Relaxed surfaces of TeFr3IO3 (P3)

Miller indices refer to the conventional cell with roughly a = 6.8 Å, c = 8.0 Å. A slab's termination, or an adsorbate's site, needn't be the most stable one. Unless it was free, the lattice is the bulk crystal's, which may come from another functional.

A (01-11) slab (9 Fr, 3 I, 9 O and 3 Te atoms), relaxed in r2SCAN with the first 8 atoms held:
24
Lattice="6.7786 0 0 -3.3893 9.919 0 0 0 29.1386" pbc="T T F"
Fr 3.389 5.474 13.082
O -0.15 5.981 13.108
Te 0 7.651 13.911
Fr 3.389 9.637 14.881
O 1.492 7.357 14.98
O -1.342 7.511 15.19
I 3.389 2.264 15.439
Fr 0 4.729 16.057
O 3.323 2.201 8.417
Fr 0.038 1.981 8.607
Te 3.393 3.976 8.951
O 4.871 3.909 10.087
O 1.998 3.977 10.192
Fr 0 6.202 10.188
I 3.401 8.796 10.875
Fr 3.415 1.279 11.446
Fr -0.029 8.987 17.83
O 3.32 9.527 17.795
Te -0.04 1.195 18.77
O 1.425 0.818 19.856
O 5.311 0.837 19.908
I -0.02 5.594 20.032
Fr 3.353 2.908 20.479
Fr 3.363 7.986 20.512

A (0001) slab (12 Fr, 4 I, 12 O and 4 Te atoms), relaxed in r2SCAN with the first 14 atoms held:
32
Lattice="6.7786 0 0 0 11.7409 0 0 0 32.6906" pbc="T T F"
O 6.628 1.636 12.726
O 2.048 4.922 12.726
O 4.881 5.183 12.726
O 3.239 7.506 12.726
O 5.437 10.793 12.726
O 1.492 11.053 12.726
Te 0 0 13.596
Te 3.389 5.87 13.596
Fr 0 3.914 14.623
Fr 3.389 9.784 14.623
I 3.389 1.957 16.345
I 0 7.827 16.345
Fr 0 0 17.966
Fr 3.389 5.87 17.966
I 0.013 7.822 8.562
Fr 3.404 6.314 9.927
Fr 0.026 11.343 10.044
Fr 3.396 2.028 12.427
Fr 0.004 7.725 12.443
Fr 3.386 2.001 20.249
Fr 0.006 7.808 20.325
O 6.608 1.601 20.588
O 2.032 4.969 20.629
O 1.52 11.061 20.643
O 4.873 5.274 20.697
O 5.5 10.72 20.712
O 3.177 7.554 20.83
Te 0.037 0.012 21.535
Te 3.35 5.863 21.594
Fr 3.398 9.964 22.633
Fr 6.76 3.778 22.651
I 3.376 1.992 23.943

A (02-21) slab (12 Fr, 4 I, 12 O and 4 Te atoms), relaxed in r2SCAN with the first 10 atoms held:
32
Lattice="6.7786 0 0 -3.3893 17.0341 0 0 0 27.8506" pbc="T T F"
Te 3.389 2.841 12.507
I 3.389 14.276 12.478
O 4.881 2.261 13.452
O 2.048 2.351 13.697
Fr 0 16.472 13.756
Fr 3.389 10.509 13.861
Fr 0 4.479 13.99
O -0.15 10.989 14.026
I 3.389 6.77 15.233
Te 0 12.369 15.262
O 3.255 8.803 8.502
Fr 0.056 8.472 8.579
Te 3.39 10.32 9.561
I 0.032 4.997 10.184
O -1.871 9.889 10.558
O 2.046 9.949 10.802
Fr 3.425 6.897 10.941
Fr 0.033 1.148 11.174
O 3.233 1.429 11.321
Fr 0.011 12.077 11.251
Fr -0.005 8.95 16.22
O 1.503 11.754 16.173
O -1.379 11.835 16.389
Fr 3.425 2.918 16.452
O -0.163 3.438 16.828
Fr 3.39 13.848 16.978
I 0.017 16.29 17.937
Te 0.057 4.802 18.06
O 1.591 4.193 18.919
Fr 0.024 1.326 19.033
O 5.518 4.336 19.284
Fr 3.44 6.174 19.66

A (10-10) slab (9 Fr, 3 I, 9 O and 3 Te atoms), relaxed in r2SCAN with the first 8 atoms held:
24
Lattice="6.7786 0 0 0 7.9953 0 0 0 32.3545" pbc="T T F"
I 3.389 3.62 14.22
Fr 3.389 7.603 14.22
O 6.628 0.001 14.541
Te 0 0.871 16.177
Fr 0 5.241 16.177
O 1.492 0.001 16.865
O 5.437 0.001 17.125
Fr 3.389 1.898 18.134
Fr 0.042 7.696 8.482
I 0.066 3.72 8.807
O 3.173 7.797 8.812
Fr 3.46 5.147 10.152
Te 3.414 0.85 10.317
O 4.921 0.042 11.067
O 2.111 0.132 11.449
Fr 0.001 1.991 12.213
Fr 0.076 7.532 19.867
O 3.155 0.031 20.534
I 0.081 3.476 20.805
Fr 3.465 5.257 21.88
Te 3.529 0.82 22.169
O 5.088 7.894 22.607
O 2.308 7.926 23.257
Fr 0.104 1.367 24.196
